Orthorhombic Fr9SbAs2 from first principles

Fr9SbAs2 was derived from Fr3Bi (Fm-3m; itself a constructed crystal) by replacing 33.3% of the Bi by Sb in an ordered pattern, then replacing Bi by As.

Our DFT code relaxed the cell in HSE06, with our DFT code's soft PAW datasets, plane waves to 480 eV, Gaussian smearing of 0.1 eV. That geometry also served for mBEEF (VASP) and the hybrid HISS (our DFT code). A copy was also relaxed with r2SCAN (our DFT code).

Computing times, on virtual CPUs of a shared AMD EPYC server
Method | k-points | One run
HSE06 (our DFT code) | 5×5×5 | 93 s on 16 CPUs
r2SCAN (our DFT code) | 5×5×5 | 2.5 min on 2 CPUs
r2SCAN+SOC (our DFT code) | 5×5×5 | 1.8 min on 8 CPUs
mBEEF (VASP) | 5×5×5 | not given
HISS (our DFT code) | 3×3×3 | 68 s on 6 CPUs
One run is the wall time to compute the 12-atom cell from scratch, at fixed geometry with those k-points, plus any analysis of its bands, orbitals and charges, which differs between methods.

Spin-orbit coupling is left out of the properties listed below, though the crystal holds Sb. mBEEF is a meta-GGA that was fitted to molecules, solids and adsorption together. mBEEF typically makes a semiconductor's gap 0.5 eV too narrow. HISS is a doubly range-separated hybrid on PBE, with exact exchange only at middle range.

Orthorhombic, Immm (No. 71), with a = 6.518 Å, b = 9.353 Å, c = 19.600 Å
Sb 2b (1/2, 0, 0)
As 4j (0, 1/2, 0.1633)
Fr 4i (0, 0, 0.1508), 2c (0, 0, 1/2), 8l (0, 0.241, 0.3253), 4g (0, 0.271, 0)

Property | Method and value
Band gap (eV) | HSE06 gives 0.35, r2SCAN gives 0.35, mBEEF gives 0.50, HISS gives 0.49
Formation energy (eV/atom) | HSE06 gives −0.199, r2SCAN gives −0.347
Volume per atom (Å³) | HSE06 gives 49.79, r2SCAN gives 49.41
Harmonic-mean electron mass (m_e) | r2SCAN gives 0.104

PBEsol in our DFT code disagrees on the band gap, giving 0.00 eV. The machine-learned potential PET-MAD-S 1.6 has no result, as it relaxes the crystal to another structure.